Relaxed crystal structures

CuNi9O10 (P-1), relaxed in r2SCAN+U:
{"group": "P-1", "cell": {"a": 5.11, "b": 5.923, "c": 6.599, "alpha": 102.6, "beta": 97.64, "gamma": 105.85}, "sites": [["Cu", "1a", 0, 0, 0], ["Ni", "1c", 0, 0.5, 0], ["Ni", "2i", 0.1999, 0.9005, 0.4001], ["Ni", "2i", 0.2015, 0.4014, 0.3994], ["Ni", "2i", 0.3974, 0.2961, 0.801], ["Ni", "2i", 0.3999, 0.7962, 0.7995], ["O", "2i", 0.0977, 0.448, 0.6992], ["O", "2i", 0.1013, 0.9491, 0.6996], ["O", "2i", 0.2912, 0.8569, 0.0968], ["O", "2i", 0.3146, 0.3694, 0.1061], ["O", "2i", 0.4988, 0.2479, 0.4992]]}

CuNi2O4 (C2/c), relaxed in r2SCAN+U:
{"group": "C2/c", "cell": {"a": 8.772, "b": 8.102, "c": 5.747, "beta": 136.22}, "sites": [["Ni", "4a", 0, 0, 0], ["Ni", "4c", 0.25, 0.25, 0], ["Cu", "4d", 0.25, 0.25, 0.5], ["O", "8f", 0.2014, 0.0054, 0.4702], ["O", "8f", 0.0236, 0.2287, 0.0113]]}

Cu2Ni7O12 (C2/m), relaxed in r2SCAN+U:
{"group": "C2/m", "cell": {"a": 6.009, "b": 8.189, "c": 8.571, "beta": 93.36}, "sites": [["Ni", "2a", 0, 0, 0], ["Ni", "4i", 0.0129, 0, 0.3323], ["Ni", "8j", 0.2626, 0.2482, 0.1662], ["Cu", "4f", 0.25, 0.25, 0.5], ["O", "4i", 0.2144, 0, 0.17], ["O", "4i", 0.2027, 0, 0.5151], ["O", "4i", 0.1952, 0, 0.8379], ["O", "4g", 0, 0.2276, 0], ["O", "8j", 0.0274, 0.2267, 0.3289]]}

Cu2Ni5O8 (I4/m), relaxed in r2SCAN+U:
{"group": "I4/m", "cell": {"a": 5.975, "c": 8.129}, "sites": [["Ni", "2a", 0, 0, 0], ["Ni", "8f", 0.25, 0.25, 0.25], ["Cu", "4c", 0, 0.5, 0], ["O", "4e", 0, 0, 0.2308], ["O", "8h", 0.1957, 0.2445, 0], ["O", "4d", 0, 0.5, 0.25]]}

CuNi2O4 (C2/c), relaxed in r2SCAN+U:
{"group": "C2/c", "cell": {"a": 8.203, "b": 6.028, "c": 5.717, "beta": 92.46}, "sites": [["Ni", "4e", 0, 0.0062, 0.25], ["Ni", "4c", 0.25, 0.25, 0], ["Cu", "4d", 0.25, 0.25, 0.5], ["O", "8f", -0.0017, 0.2031, 0.5058], ["O", "8f", 0.2269, 0.0181, 0.2711]]}

CuNi2O4 (C2/c), relaxed in HSE06:
{"group": "C2/c", "cell": {"a": 8.181, "b": 6.064, "c": 5.696, "beta": 92.62}, "sites": [["Ni", "4e", 0, 0.0065, 0.25], ["Ni", "4c", 0.25, 0.25, 0], ["Cu", "4d", 0.25, 0.25, 0.5], ["O", "8f", -0.0013, 0.1994, 0.5059], ["O", "8f", 0.2255, 0.0189, 0.2722]]}

Cu2Ni5O8 (P4/mnc), relaxed in r2SCAN+U:
{"group": "P4/mnc", "cell": {"a": 5.967, "c": 8.138}, "sites": [["Ni", "2a", 0, 0, 0], ["Ni", "8g", 0.2517, 0.7517, 0.25], ["Cu", "4c", 0, 0.5, 0], ["O", "4e", 0, 0, 0.2306], ["O", "8h", 0.1983, 0.2429, 0], ["O", "4d", 0, 0.5, 0.25]]}
